Relaxed point defects in CdZn2Sn3N6 (P31m)

Each is one defect in a periodic cell, named by the atoms that it adds and removes. Nearby atoms may have rearranged, and its site needn't be the most stable one. Unless it was free, the lattice is the bulk crystal's, which may come from another functional.

N in place of one Zn atom (Cd6N37Sn18Zn11, charge +3), loosely relaxed in r2SCAN+rVV10:
72
Lattice="0 -9.7533 0 -8.4466 -4.8767 0 0 0 -11.0254" pbc="T T T"
N -6.362 -11.488 -9.917
N -3.808 -6.57 -9.756
N -6.452 -4.873 -9.757
N -3.738 -3.144 -9.816
N -3.425 -9.659 -9.705
N -6.598 -8.111 -9.748
N -0.911 -1.851 -9.733
N -0.902 -7.513 -9.176
N -0.587 -5.214 -9.179
Zn -5.627 -12.957 -8.635
Cd -5.56 -9.835 -8.572
Cd -0.013 -9.652 -8.593
Zn -5.639 -6.504 -8.586
Zn -2.756 -1.596 -8.622
Zn -8.39 -8.177 -8.544
Zn -2.902 -8.081 -8.534
N -0.481 -6.393 -8.462
Cd -2.911 -4.771 -8.535
N -0.123 -6.459 -7.165
N -5.688 -13.017 -6.703
N -2.844 -11.38 -6.672
N -5.672 -6.508 -6.652
N -2.859 -8.09 -6.621
N -0.024 -3.239 -6.626
N -0.062 -9.777 -6.486
N -5.636 -9.746 -6.483
N -2.843 -4.864 -6.452
Sn -4.72 -11.433 -5.665
Sn -7.525 -13.044 -5.615
Sn -7.553 -9.723 -5.647
Sn -1.964 -9.738 -5.634
Sn -4.718 -8.087 -5.586
Sn -7.532 -6.532 -5.593
Sn -4.765 -4.881 -5.635
Sn -1.882 -3.207 -5.61
Sn -1.963 -6.512 -5.537
N -6.74 -11.419 -4.405
N -0.952 -8.014 -4.301
N -0.848 -4.977 -4.32
N -6.506 -4.871 -4.258
N -3.854 -3.146 -4.261
N -3.625 -9.708 -4.217
N -6.649 -8.037 -4.227
N -3.826 -6.562 -4.207
N -0.97 -1.755 -4.191
Zn -2.834 -11.355 -3.19
Zn -5.604 -3.344 -3.171
Cd -5.653 -9.764 -3.087
Zn -8.413 -8.119 -3.066
Zn -2.852 -8.106 -3.099
Zn -5.651 -6.506 -3.096
Zn -0.009 -6.499 -3.08
Cd -0.028 -9.734 -3
Cd -2.807 -4.84 -3.012
N -5.574 -3.339 -1.251
N -2.836 -1.65 -1.246
N -8.419 -11.413 -1.071
N -8.437 -8.225 -1.089
N -2.768 -8.096 -1.131
N -5.653 -6.516 -1.146
N -5.55 -9.749 -0.993
N -2.722 -4.902 -0.88
N -0.037 -9.722 -0.834
Sn -4.681 -11.483 -0.214
Sn -1.998 -9.82 -0.227
Sn -1.885 -3.152 -0.162
Sn -7.338 -12.991 -0.131
Sn -4.661 -8.087 -0.1
Sn -4.691 -4.928 -0.101
Sn -7.419 -9.814 -0.043
Sn -7.494 -6.576 -0.035
Sn -1.824 -6.562 -0.032

N in place of one Zn atom (Cd6N37Sn18Zn11, charge -1, atomic moments summing to 1.4 μB), loosely relaxed in r2SCAN+rVV10:
72
Lattice="0 -9.7533 0 -8.4466 -4.8767 0 0 0 -11.0254" pbc="T T T"
N -6.463 -11.478 -9.887
N -1.093 -8.176 -9.891
N -0.91 -4.72 -9.9
N -3.684 -9.761 -9.734
N -6.632 -8.024 -9.719
N -3.804 -6.599 -9.734
N -6.45 -4.883 -9.722
N -3.795 -3.193 -9.739
N -0.975 -1.676 -9.742
Zn -2.815 -1.63 -8.653
Zn -5.635 -12.967 -8.63
Cd -5.719 -9.82 -8.556
Cd -0.014 -9.622 -8.558
Zn -2.768 -8.137 -8.627
Zn -5.631 -6.502 -8.628
Zn -0.033 -3.285 -8.632
Cd -2.677 -4.934 -8.548
N -0.134 -6.483 -7.858
N -5.663 -13.004 -6.665
N -2.803 -8.118 -6.66
N -5.643 -6.511 -6.675
N -0.014 -3.291 -6.666
N -2.829 -1.633 -6.684
N -0.012 -6.512 -6.565
N -5.65 -9.758 -6.445
N -0.003 -9.749 -6.449
N -2.816 -4.896 -6.436
Sn -4.683 -11.419 -5.624
Sn -1.924 -9.763 -5.628
Sn -4.673 -8.096 -5.641
Sn -7.509 -6.553 -5.648
Sn -4.743 -4.878 -5.643
Sn -1.872 -3.217 -5.623
Sn -7.463 -13.038 -5.5
Sn -7.519 -9.703 -5.502
Sn -1.932 -6.542 -5.483
N -3.817 -3.143 -4.251
N -0.993 -1.722 -4.266
N -6.627 -11.45 -4.23
N -3.626 -9.764 -4.248
N -6.637 -8.022 -4.249
N -0.98 -8.043 -4.213
N -3.821 -6.6 -4.246
N -6.438 -4.882 -4.241
N -0.834 -4.898 -4.211
Zn -2.821 -11.371 -3.097
Zn -2.838 -8.159 -3.082
Zn -5.634 -6.494 -3.067
Zn -5.599 -3.257 -3.079
Zn -0.006 -3.215 -3.084
Zn -8.446 -11.374 -3.048
Cd -5.586 -9.721 -3.024
Cd -2.845 -4.833 -3.024
Cd -0.002 -0.038 -3.023
N -8.427 -8.128 -1.173
N -2.85 -8.126 -1.171
N -5.648 -3.284 -1.165
N -2.825 -1.635 -1.157
N -5.639 -6.511 -1.13
N -0.011 -6.515 -1.129
N -5.649 -9.73 -0.953
N -8.423 -4.897 -0.954
N -2.85 -4.906 -0.956
Sn -4.699 -11.422 -0.101
Sn -1.915 -9.744 -0.1
Sn -4.676 -8.106 -0.069
Sn -7.504 -6.548 -0.073
Sn -1.856 -6.537 -0.057
Sn -4.735 -4.877 -0.07
Sn -1.852 -3.236 -0.107
Sn -7.513 -12.969 -0.047
Sn -7.557 -9.782 -0.049

N in place of one Zn atom (Cd6N37Sn18Zn11, charge -3), loosely relaxed in r2SCAN+rVV10:
72
Lattice="0 -9.7533 0 -8.4466 -4.8767 0 0 0 -11.0254" pbc="T T T"
Sn -4.721 -8.137 -11.011
Sn -7.517 -6.505 -11.013
Sn -4.69 -4.891 -11.013
N -6.472 -11.556 -9.992
N -0.826 -4.681 -9.966
N -1.223 -8.123 -9.937
N -3.689 -9.8 -9.793
N -3.782 -3.153 -9.803
N -1.017 -1.676 -9.789
N -6.623 -8.026 -9.695
N -3.814 -6.582 -9.713
N -6.461 -4.871 -9.7
Zn -2.825 -1.631 -8.671
Zn -2.89 -8.275 -8.644
Zn -5.635 -6.503 -8.625
Zn -5.481 -3.237 -8.645
Zn -0.101 -3.145 -8.65
Cd -8.253 -13.599 -8.412
Cd -6.612 -10.097 -8.398
Cd -2.007 -5.588 -8.398
N -8.433 -11.384 -7.733
N -5.657 -13.002 -6.674
N -2.831 -11.383 -6.709
N -2.813 -8.125 -6.673
N -5.648 -6.509 -6.685
N -0.019 -3.285 -6.678
N -8.437 -14.589 -6.487
N -5.684 -9.762 -6.475
N -2.797 -4.923 -6.482
N -0.003 -6.511 -6.325
Sn -4.687 -11.399 -5.654
Sn -1.905 -9.766 -5.665
Sn -4.694 -8.109 -5.681
Sn -7.516 -6.527 -5.688
Sn -4.722 -4.886 -5.687
Sn -1.889 -3.229 -5.663
Sn -7.445 -13.025 -5.432
Sn -7.539 -9.691 -5.439
Sn -1.93 -6.562 -5.435
N -3.644 -9.78 -4.304
N -6.632 -8.005 -4.265
N -3.841 -6.6 -4.257
N -6.431 -4.896 -4.252
N -3.777 -3.151 -4.31
N -0.992 -1.694 -4.321
N -6.535 -11.483 -4.126
N -1.047 -8.092 -4.125
N -0.845 -4.814 -4.115
Zn -8.442 -11.37 -3.1
Zn -2.812 -11.368 -3.137
Zn -2.851 -8.201 -3.082
Zn -5.544 -3.249 -3.089
Zn -0.035 -3.177 -3.085
Cd -5.545 -9.693 -3.032
Zn -5.633 -6.491 -3.036
Cd -2.881 -4.813 -3.025
Cd -0.006 -0.079 -3.017
N -2.918 -8.156 -1.186
N -8.426 -8.064 -1.186
N -0.02 -6.529 -1.195
N -5.579 -3.324 -1.193
N -2.821 -1.635 -1.213
N -5.646 -6.505 -1.088
N -5.658 -9.729 -0.972
N -2.839 -4.906 -0.961
N -8.433 -4.882 -0.947
Sn -7.449 -12.975 -0.175
Sn -7.577 -9.757 -0.169
Sn -1.888 -6.578 -0.171
Sn -4.681 -11.404 -0.092
Sn -1.924 -9.763 -0.073
Sn -1.868 -3.225 -0.081

N in place of one Zn atom (Cd6N37Sn18Zn11, charge +2, atomic moments summing to 0.7 μB), loosely relaxed in r2SCAN+rVV10:
72
Lattice="0 -9.7533 0 -8.4466 -4.8767 0 0 0 -11.0254" pbc="T T T"
Sn -7.438 -9.83 -11.019
N -6.341 -11.497 -9.897
N -3.801 -6.563 -9.762
N -3.724 -3.144 -9.815
N -3.432 -9.663 -9.714
N -6.584 -8.086 -9.738
N -6.438 -4.882 -9.749
N -0.914 -1.832 -9.738
N -0.908 -7.517 -9.171
N -0.524 -5.207 -9.192
Zn -5.616 -12.97 -8.632
Cd -5.556 -9.83 -8.567
Cd -0.024 -9.638 -8.602
Zn -5.633 -6.501 -8.587
Cd -2.832 -4.776 -8.556
Zn -2.768 -1.602 -8.622
Zn -8.381 -8.168 -8.547
Zn -2.875 -8.079 -8.544
N -0.457 -6.397 -8.452
N -0.174 -6.459 -7.086
N -5.681 -13.017 -6.701
N -2.849 -11.379 -6.669
N -5.677 -6.51 -6.652
N -2.888 -8.106 -6.626
N -0.028 -3.234 -6.628
N -0.065 -9.778 -6.492
N -5.649 -9.749 -6.478
N -2.86 -4.852 -6.463
Sn -7.539 -13.015 -5.658
Sn -4.723 -11.43 -5.656
Sn -7.577 -9.749 -5.676
Sn -1.968 -9.734 -5.634
Sn -4.728 -8.09 -5.581
Sn -7.536 -6.531 -5.594
Sn -1.938 -6.512 -5.607
Sn -4.769 -4.884 -5.636
Sn -1.885 -3.208 -5.607
N -6.737 -11.425 -4.391
N -0.966 -8.011 -4.31
N -0.846 -4.958 -4.311
N -6.511 -4.865 -4.267
N -3.858 -3.141 -4.252
N -3.635 -9.711 -4.211
N -6.646 -8.029 -4.224
N -3.823 -6.559 -4.22
N -0.975 -1.748 -4.194
Zn -2.84 -11.354 -3.186
Zn -5.626 -3.333 -3.169
Cd -5.674 -9.765 -3.075
Zn -8.416 -8.134 -3.067
Zn -2.84 -8.096 -3.106
Zn -5.652 -6.502 -3.104
Zn -0.018 -6.5 -3.082
Cd -0.021 -9.719 -3.009
Cd -2.808 -4.857 -3.023
N -5.644 -6.518 -1.155
N -5.588 -3.341 -1.243
N -2.837 -1.652 -1.243
N -8.422 -11.416 -1.076
N -8.43 -8.228 -1.081
N -2.764 -8.105 -1.132
N -5.57 -9.75 -0.976
N -2.725 -4.907 -0.889
N -0.024 -9.734 -0.85
Sn -4.685 -11.485 -0.212
Sn -1.984 -9.828 -0.223
Sn -1.883 -3.158 -0.163
Sn -7.355 -12.988 -0.103
Sn -4.659 -8.09 -0.096
Sn -4.694 -4.928 -0.097
Sn -7.481 -6.578 -0.04
Sn -1.823 -6.568 -0.022

N in place of one Zn atom (Cd6N37Sn18Zn11, charge -2, atomic moments summing to 0.7 μB), loosely relaxed in r2SCAN+rVV10:
72
Lattice="0 -9.7533 0 -8.4466 -4.8767 0 0 0 -11.0254" pbc="T T T"
N -1.165 -8.127 -9.964
N -6.491 -11.455 -9.915
N -0.833 -4.634 -9.91
N -3.803 -3.116 -9.799
N -3.711 -9.742 -9.73
N -6.609 -7.975 -9.708
N -3.797 -6.558 -9.74
N -6.455 -4.843 -9.71
N -0.98 -1.596 -9.739
Zn -2.814 -1.648 -8.653
Zn -5.598 -12.929 -8.636
Cd -5.765 -9.813 -8.57
Zn -2.818 -8.202 -8.631
Zn -5.612 -6.457 -8.628
Zn -0.022 -3.177 -8.643
Cd -8.405 -14.143 -8.506
Cd -2.118 -5.475 -8.406
N -0.236 -6.787 -7.79
N -5.657 -13.013 -6.671
N -2.845 -11.393 -6.687
N -2.835 -8.139 -6.651
N -5.654 -6.525 -6.682
N -0.026 -3.312 -6.68
N -5.68 -9.777 -6.46
N -0.055 -6.614 -6.467
N -2.81 -4.92 -6.45
N -0.009 -0.026 -6.444
Sn -7.52 -6.577 -5.66
Sn -4.74 -4.895 -5.681
Sn -4.696 -11.423 -5.627
Sn -1.927 -9.781 -5.63
Sn -4.707 -8.118 -5.633
Sn -1.888 -3.232 -5.644
Sn -7.457 -13.059 -5.489
Sn -7.553 -9.751 -5.526
Sn -1.948 -6.571 -5.431
N -3.658 -9.785 -4.271
N -6.626 -8.018 -4.266
N -3.811 -3.148 -4.266
N -1.007 -1.729 -4.282
N -6.611 -11.447 -4.206
N -1.035 -8.083 -4.151
N -3.84 -6.599 -4.239
N -6.429 -4.877 -4.247
N -0.823 -4.847 -4.17
Zn -8.441 -11.386 -3.086
Zn -2.866 -8.199 -3.094
Zn -5.64 -6.493 -3.05
Zn -5.587 -3.277 -3.087
Zn -0.031 -3.231 -3.07
Zn -2.82 -1.63 -3.107
Cd -5.61 -9.734 -3.026
Cd -8.445 -4.952 -3.031
Cd -2.866 -4.82 -3.027
N -2.822 -11.363 -1.176
N -8.425 -8.07 -1.161
N -2.897 -8.137 -1.197
N -0.015 -6.484 -1.17
N -5.636 -3.279 -1.177
N -5.636 -6.46 -1.108
N -8.425 -14.612 -0.965
N -5.653 -9.698 -0.955
N -2.831 -4.87 -0.957
Sn -1.887 -6.552 -0.169
Sn -7.502 -12.932 -0.097
Sn -4.705 -11.404 -0.116
Sn -7.564 -9.751 -0.078
Sn -1.918 -9.74 -0.1
Sn -4.697 -8.074 -0.054
Sn -1.864 -3.2 -0.054
Sn -7.507 -6.489 -0.041
Sn -4.692 -4.838 0

N in place of one Sn atom (Cd6N37Sn17Zn12, charge +1), loosely relaxed in r2SCAN+rVV10:
72
Lattice="0 -9.7533 0 -8.4466 -4.8767 0 0 0 -11.0254" pbc="T T T"
Sn -7.536 -13.068 -10.978
Sn -4.663 -8.064 -11.01
Sn -7.524 -6.445 -10.986
Sn -1.95 -3.198 -11.016
N -0.947 -4.877 -9.873
N -6.555 -11.504 -9.841
N -3.648 -9.757 -9.762
N -6.573 -8.002 -9.819
N -0.966 -8.017 -9.73
N -0.954 -1.727 -9.741
N -3.7 -6.754 -9.616
N -6.684 -4.875 -9.626
N -3.711 -3.003 -9.622
Zn -5.578 -6.361 -8.665
Zn -5.576 -3.392 -8.674
Zn -0.082 -6.528 -8.613
Cd -3.038 -4.876 -8.595
Zn -0.043 -3.213 -8.614
Zn -2.814 -11.318 -8.546
Cd -5.659 -9.756 -8.55
Zn -2.808 -8.189 -8.542
Cd -0.119 -9.749 -8.443
N -8.409 -11.368 -6.678
N -8.403 -8.148 -6.675
N -5.598 -6.501 -6.68
N -5.592 -3.263 -6.686
N -2.77 -8.158 -6.611
N -2.775 -1.603 -6.616
N -2.771 -4.877 -6.47
N -5.611 -9.754 -6.441
N -8.436 -4.877 -6.361
Sn -7.445 -12.963 -5.628
Sn -4.641 -11.421 -5.611
Sn -7.518 -9.762 -5.588
Sn -4.638 -8.087 -5.615
Sn -7.45 -6.543 -5.616
Sn -1.821 -6.539 -5.614
Sn -4.688 -4.881 -5.608
Sn -1.819 -3.213 -5.624
Sn -1.89 -9.757 -5.517
N -6.585 -11.487 -4.222
N -3.622 -9.758 -4.199
N -6.599 -8.005 -4.204
N -0.99 -8.009 -4.206
N -3.779 -6.567 -4.219
N -6.412 -4.877 -4.214
N -0.775 -4.887 -4.215
N -3.793 -3.171 -4.21
N -0.971 -1.738 -4.218
Zn -5.597 -6.485 -3.157
Zn -5.601 -3.263 -3.157
Zn -8.435 -11.417 -3.073
Zn -8.429 -8.08 -3.069
Zn -2.799 -8.099 -3.088
Zn -2.799 -1.643 -3.092
Cd -5.572 -9.737 -3.023
Cd -8.391 -4.859 -3.042
Cd -2.696 -4.854 -3.04
N -2.869 -8.115 -1.147
N -0.042 -6.552 -1.128
N -5.435 -6.084 -1.145
N -5.425 -3.694 -1.149
N -0.04 -3.219 -1.124
N -2.862 -1.659 -1.149
N -4.753 -4.887 -1.041
N -3.386 -4.882 -0.952
N -5.628 -9.754 -0.924
N -0.049 -9.759 -0.95
Sn -7.582 -9.762 -0.168
Sn -1.966 -9.761 -0.131
Sn -4.663 -11.451 0
Sn -1.962 -6.563 -0.003

N in place of one Sn atom (Cd6N37Sn17Zn12, charge -1), loosely relaxed in r2SCAN+rVV10:
72
Lattice="0 -9.7533 0 -8.4466 -4.8767 0 0 0 -11.0254" pbc="T T T"
Sn -7.474 -13.07 -11.016
Sn -7.481 -6.437 -11.018
N -6.585 -11.47 -9.807
N -3.643 -9.76 -9.772
N -6.6 -8.023 -9.804
N -0.969 -8.014 -9.761
N -0.904 -4.872 -9.821
N -0.963 -1.725 -9.772
N -3.701 -6.782 -9.591
N -6.716 -4.87 -9.593
N -3.715 -2.973 -9.59
Zn -5.579 -6.359 -8.689
Zn -5.575 -3.392 -8.695
Zn -2.798 -11.299 -8.555
Cd -5.625 -9.743 -8.565
Zn -2.793 -8.209 -8.556
Zn -0.046 -6.52 -8.632
Cd -3.049 -4.875 -8.64
Zn -0.038 -3.227 -8.633
Cd -0.145 -9.749 -8.455
N -8.419 -11.384 -6.676
N -8.418 -8.139 -6.676
N -5.61 -6.511 -6.704
N -5.602 -3.263 -6.708
N -2.778 -11.351 -6.619
N -2.777 -8.173 -6.62
N -2.775 -4.879 -6.509
N -5.619 -9.757 -6.448
N -0.003 -0.003 -6.366
Sn -7.439 -12.974 -5.621
Sn -4.655 -11.43 -5.619
Sn -7.533 -9.762 -5.602
Sn -4.65 -8.087 -5.617
Sn -7.449 -6.542 -5.614
Sn -1.843 -6.54 -5.623
Sn -4.691 -4.886 -5.648
Sn -1.838 -3.221 -5.621
Sn -1.898 -9.761 -5.519
N -3.769 -6.573 -4.282
N -6.414 -4.878 -4.269
N -3.773 -3.166 -4.268
N -6.568 -11.508 -4.222
N -3.628 -9.754 -4.197
N -6.588 -7.992 -4.201
N -0.991 -8.007 -4.204
N -0.798 -4.88 -4.238
N -0.97 -1.733 -4.213
Zn -8.445 -11.407 -3.078
Zn -8.438 -8.089 -3.073
Zn -2.81 -8.096 -3.097
Zn -5.554 -6.423 -3.092
Cd -8.372 -4.858 -3.051
Zn -5.545 -3.327 -3.09
Zn -2.811 -1.648 -3.098
Cd -5.597 -9.744 -3.025
Cd -2.758 -4.866 -3.003
N -2.861 -11.403 -1.159
N -2.86 -8.12 -1.158
N -0.035 -6.541 -1.13
N -5.442 -6.124 -1.114
N -5.431 -3.644 -1.117
N -0.038 -3.228 -1.128
N -0.041 -9.754 -0.964
N -5.626 -9.753 -0.922
N -3.311 -4.876 -0.932
N -4.749 -4.885 -0.644
Sn -7.575 -9.758 -0.137
Sn -1.955 -9.763 -0.124
Sn -4.682 -11.492 -0.03
Sn -4.678 -8.017 -0.026
Sn -1.977 -6.532 -0.027
Sn -1.975 -3.227 -0.018

N in place of one Sn atom (Cd6N37Sn17Zn12, charge -3), loosely relaxed in r2SCAN+rVV10:
72
Lattice="0 -9.7533 0 -8.4466 -4.8767 0 0 0 -11.0254" pbc="T T T"
Sn -4.625 -8.105 -11.006
N -6.675 -11.409 -9.75
N -3.64 -9.776 -9.768
N -0.955 -8.041 -9.769
N -0.908 -4.836 -9.766
N -0.996 -1.704 -9.781
N -6.64 -8 -9.726
N -6.686 -4.864 -9.63
N -3.768 -2.978 -9.638
N -3.688 -6.841 -9.541
Zn -0.028 -6.517 -8.651
Zn -5.575 -6.386 -8.687
Cd -3.068 -4.892 -8.67
Zn -5.596 -3.389 -8.735
Zn -2.823 -11.333 -8.574
Cd -5.638 -9.766 -8.576
Zn -0.025 -3.246 -8.636
Cd -0.099 -9.757 -8.474
Zn -2.75 -8.26 -8.546
N -8.422 -8.146 -6.667
N -5.61 -6.515 -6.688
N -0.029 -6.518 -6.698
N -5.628 -3.255 -6.721
N -2.778 -8.199 -6.608
N -2.785 -1.622 -6.626
N -5.617 -9.741 -6.465
N -2.807 -4.887 -6.522
N -8.441 -4.899 -6.365
Sn -4.711 -4.875 -5.652
Sn -7.468 -12.957 -5.637
Sn -4.669 -11.42 -5.629
Sn -7.543 -9.796 -5.62
Sn -4.654 -8.101 -5.602
Sn -7.447 -6.565 -5.605
Sn -1.869 -6.547 -5.619
Sn -1.84 -3.247 -5.617
Sn -1.898 -9.786 -5.513
N -6.688 -11.39 -4.327
N -3.744 -6.609 -4.276
N -0.848 -4.843 -4.266
N -3.821 -3.178 -4.264
N -3.653 -9.787 -4.204
N -6.586 -7.982 -4.179
N -0.986 -8.022 -4.202
N -6.376 -4.877 -4.23
N -0.989 -1.732 -4.211
Zn -8.42 -11.415 -3.063
Zn -8.427 -8.101 -3.061
Zn -2.803 -8.132 -3.078
Zn -5.531 -6.487 -3.074
Cd -8.354 -4.866 -3.054
Zn -5.53 -3.37 -3.077
Zn -2.813 -1.674 -3.1
Cd -5.629 -9.84 -2.991
Cd -2.756 -4.893 -3
N -5.912 -12.59 -1.344
N -2.858 -1.693 -1.171
N -2.819 -8.218 -1.147
N -0.146 -6.467 -1.133
N -5.286 -6.288 -1.077
N -0.041 -3.222 -1.114
N -8.445 -4.899 -0.97
N -5.649 -9.666 -0.898
N -3.275 -5.048 -0.924
N -4.587 -5.202 -0.547
Sn -7.476 -13 -0.084
Sn -4.735 -11.475 -0.118
Sn -7.595 -9.759 -0.116
Sn -1.912 -9.84 -0.115
Sn -1.959 -6.601 -0.031
Sn -7.418 -6.443 -0.003
Sn -1.991 -3.265 -0.011

N in place of one Sn atom (Cd6N37Sn17Zn12, charge +2, atomic moments summing to 0.8 μB), loosely relaxed in r2SCAN+rVV10:
72
Lattice="0 -9.7533 0 -8.4466 -4.8767 0 0 0 -11.0254" pbc="T T T"
Sn -7.541 -13.07 -10.98
Sn -7.527 -6.439 -10.991
N -6.544 -11.508 -9.853
N -0.975 -4.877 -9.889
N -6.569 -7.994 -9.83
N -3.592 -9.763 -9.694
N -0.964 -8.013 -9.727
N -0.96 -1.729 -9.726
N -3.706 -6.778 -9.614
N -6.661 -4.869 -9.622
N -3.714 -2.975 -9.626
Cd -5.663 -9.752 -8.559
Zn -0.091 -6.532 -8.598
Zn -5.596 -6.375 -8.647
Cd -3.028 -4.874 -8.593
Zn -5.611 -3.363 -8.649
Zn -0.037 -3.205 -8.606
Zn -2.779 -11.296 -8.533
Zn -2.785 -8.192 -8.528
Cd -0.1 -9.751 -8.441
N -8.41 -11.368 -6.673
N -8.403 -8.151 -6.675
N -5.599 -6.504 -6.674
N -5.592 -3.26 -6.678
N -2.767 -8.156 -6.61
N -2.773 -1.612 -6.616
N -5.61 -9.755 -6.45
N -2.776 -4.88 -6.477
N -8.434 -4.877 -6.362
Sn -7.446 -12.964 -5.623
Sn -4.641 -11.417 -5.61
Sn -7.516 -9.76 -5.59
Sn -4.638 -8.092 -5.617
Sn -7.453 -6.547 -5.616
Sn -1.821 -6.536 -5.604
Sn -4.69 -4.882 -5.61
Sn -1.816 -3.221 -5.617
Sn -1.884 -9.757 -5.51
N -6.592 -11.486 -4.219
N -3.627 -9.765 -4.206
N -6.605 -8.007 -4.202
N -0.997 -8.015 -4.201
N -3.78 -6.571 -4.215
N -6.413 -4.879 -4.214
N -0.785 -4.889 -4.219
N -3.79 -3.172 -4.207
N -0.978 -1.734 -4.215
Zn -5.6 -6.487 -3.168
Zn -5.603 -3.267 -3.171
Zn -8.432 -11.419 -3.081
Zn -8.428 -8.079 -3.079
Zn -2.801 -8.104 -3.092
Zn -2.799 -1.641 -3.095
Cd -5.577 -9.736 -3.031
Cd -8.388 -4.861 -3.045
Cd -2.707 -4.859 -3.037
N -2.875 -8.12 -1.143
N -0.031 -6.555 -1.132
N -5.442 -6.081 -1.144
N -5.434 -3.698 -1.148
N -0.027 -3.214 -1.128
N -2.872 -1.658 -1.143
N -4.757 -4.886 -1.028
N -0.051 -9.758 -0.948
N -5.617 -9.749 -0.923
N -3.393 -4.882 -0.925
Sn -7.579 -9.763 -0.172
Sn -4.699 -11.485 -0.058
Sn -1.962 -9.762 -0.134
Sn -4.691 -8.028 -0.036
Sn -1.94 -6.572 -0.02
Sn -1.924 -3.192 -0.01

N in place of one Sn atom (Cd6N37Sn17Zn12, charge -2, atomic moments summing to 0.8 μB), loosely relaxed in r2SCAN+rVV10:
72
Lattice="0 -9.7533 0 -8.4466 -4.8767 0 0 0 -11.0254" pbc="T T T"
Sn -4.624 -8.097 -11.017
N -3.639 -9.773 -9.769
N -0.955 -8.043 -9.767
N -0.928 -4.833 -9.791
N -0.993 -1.708 -9.773
N -6.683 -11.402 -9.748
N -6.626 -7.996 -9.736
N -3.681 -6.824 -9.563
N -6.684 -4.863 -9.627
N -3.767 -2.974 -9.637
Zn -5.579 -6.383 -8.685
Cd -3.074 -4.882 -8.662
Zn -5.594 -3.384 -8.731
Zn -2.826 -11.33 -8.57
Cd -5.63 -9.767 -8.572
Zn -0.021 -6.528 -8.644
Zn -0.021 -3.235 -8.636
Cd -0.093 -9.751 -8.47
Zn -2.765 -8.244 -8.547
N -8.422 -8.148 -6.67
N -5.612 -6.514 -6.688
N -0.028 -6.516 -6.696
N -5.633 -3.256 -6.715
N -2.78 -8.2 -6.611
N -2.79 -1.626 -6.622
N -5.618 -9.744 -6.461
N -2.809 -4.887 -6.517
N -8.445 -4.9 -6.366
Sn -7.476 -12.961 -5.631
Sn -4.674 -11.424 -5.625
Sn -7.545 -9.794 -5.617
Sn -4.656 -8.1 -5.607
Sn -7.451 -6.565 -5.604
Sn -1.87 -6.551 -5.624
Sn -4.715 -4.876 -5.647
Sn -1.839 -3.249 -5.617
Sn -1.901 -9.787 -5.514
N -6.685 -11.392 -4.321
N -3.746 -6.614 -4.277
N -0.849 -4.843 -4.255
N -3.823 -3.182 -4.261
N -3.65 -9.789 -4.199
N -6.589 -7.983 -4.182
N -0.98 -8.019 -4.205
N -6.387 -4.873 -4.234
N -0.989 -1.73 -4.214
Zn -8.427 -11.414 -3.063
Zn -8.431 -8.098 -3.058
Zn -2.806 -8.127 -3.081
Zn -5.527 -6.487 -3.088
Zn -5.544 -3.355 -3.082
Zn -2.815 -1.673 -3.098
Cd -5.626 -9.826 -2.997
Cd -8.367 -4.865 -3.05
Cd -2.752 -4.9 -3.004
N -5.866 -12.679 -1.305
N -2.852 -1.695 -1.168
N -2.815 -8.21 -1.149
N -0.14 -6.467 -1.131
N -5.31 -6.291 -1.107
N -0.036 -3.217 -1.112
N -8.445 -4.9 -0.968
N -5.642 -9.667 -0.904
N -3.256 -5.059 -0.937
N -4.575 -5.222 -0.549
Sn -7.475 -13.002 -0.079
Sn -4.732 -11.475 -0.12
Sn -7.59 -9.755 -0.118
Sn -1.913 -9.832 -0.112
Sn -1.955 -6.596 -0.026
Sn -7.419 -6.439 0
Sn -1.99 -3.261 -0.007

Cd in place of one N atom (Cd7N35Sn18Zn12, charge +1), loosely relaxed in r2SCAN+rVV10:
72
Lattice="0 -9.7533 0 -8.4466 -4.8767 0 0 0 -11.0254" pbc="T T T"
N -6.635 -11.442 -9.754
N -3.617 -9.772 -9.802
N -0.946 -7.994 -9.835
N -0.848 -4.862 -9.763
N -0.958 -1.739 -9.827
N -6.621 -8.016 -9.734
N -3.711 -6.799 -9.679
N -3.778 -2.997 -9.668
Cd -6.418 -4.899 -8.96
Zn -2.813 -11.333 -8.576
Cd -5.607 -9.746 -8.577
Zn -2.799 -8.214 -8.577
Zn -0.034 -6.5 -8.63
Cd -2.935 -4.884 -8.63
Zn -0.012 -3.239 -8.631
Zn -5.368 -12.457 -8.463
Zn -5.291 -7.059 -8.467
Cd -0.477 -9.737 -8.429
N -8.438 -8.123 -6.697
N -5.59 -6.527 -6.652
N -0.001 -6.508 -6.696
N -5.594 -12.971 -6.633
N -2.797 -11.355 -6.631
N -2.793 -8.172 -6.636
N -5.61 -9.754 -6.473
N -2.809 -4.875 -6.512
N -0.042 -9.749 -6.355
Sn -7.545 -9.754 -5.65
Sn -7.484 -12.957 -5.639
Sn -7.483 -6.541 -5.644
Sn -1.853 -6.532 -5.639
Sn -4.689 -4.873 -5.605
Sn -1.839 -3.225 -5.638
Sn -4.649 -11.384 -5.544
Sn -1.915 -9.761 -5.497
Sn -4.647 -8.121 -5.55
N -6.637 -11.447 -4.272
N -6.635 -8.041 -4.275
N -3.77 -6.573 -4.254
N -6.417 -4.886 -4.276
N -0.826 -4.867 -4.284
N -3.667 -9.755 -4.2
N -0.99 -7.997 -4.207
N -3.792 -3.167 -4.235
N -0.98 -1.73 -4.21
Zn -5.635 -12.99 -3.163
Zn -5.626 -6.51 -3.173
Zn -8.444 -8.131 -3.132
Zn -2.779 -8.069 -3.107
Zn -0.003 -6.478 -3.13
Cd -8.385 -4.856 -3.061
Zn -2.782 -1.676 -3.103
Cd -5.678 -9.738 -3.031
Cd -2.764 -4.863 -3.032
N -5.696 -12.936 -1.227
N -2.796 -8.143 -1.185
N -5.673 -6.612 -1.248
N -0.058 -6.461 -1.185
N -0.048 -3.307 -1.183
N -2.801 -1.655 -1.178
N -5.652 -9.764 -0.935
N -8.384 -4.886 -0.935
N -2.888 -4.888 -0.922
Sn -7.554 -12.884 -0.159
Sn -4.654 -11.417 -0.154
Sn -1.901 -9.774 -0.157
Sn -4.639 -8.118 -0.154
Sn -7.529 -6.632 -0.181
Sn -4.853 -4.895 -0.239
Sn -7.575 -9.768 -0.105
Sn -1.903 -6.538 -0.084
Sn -1.888 -3.247 -0.078
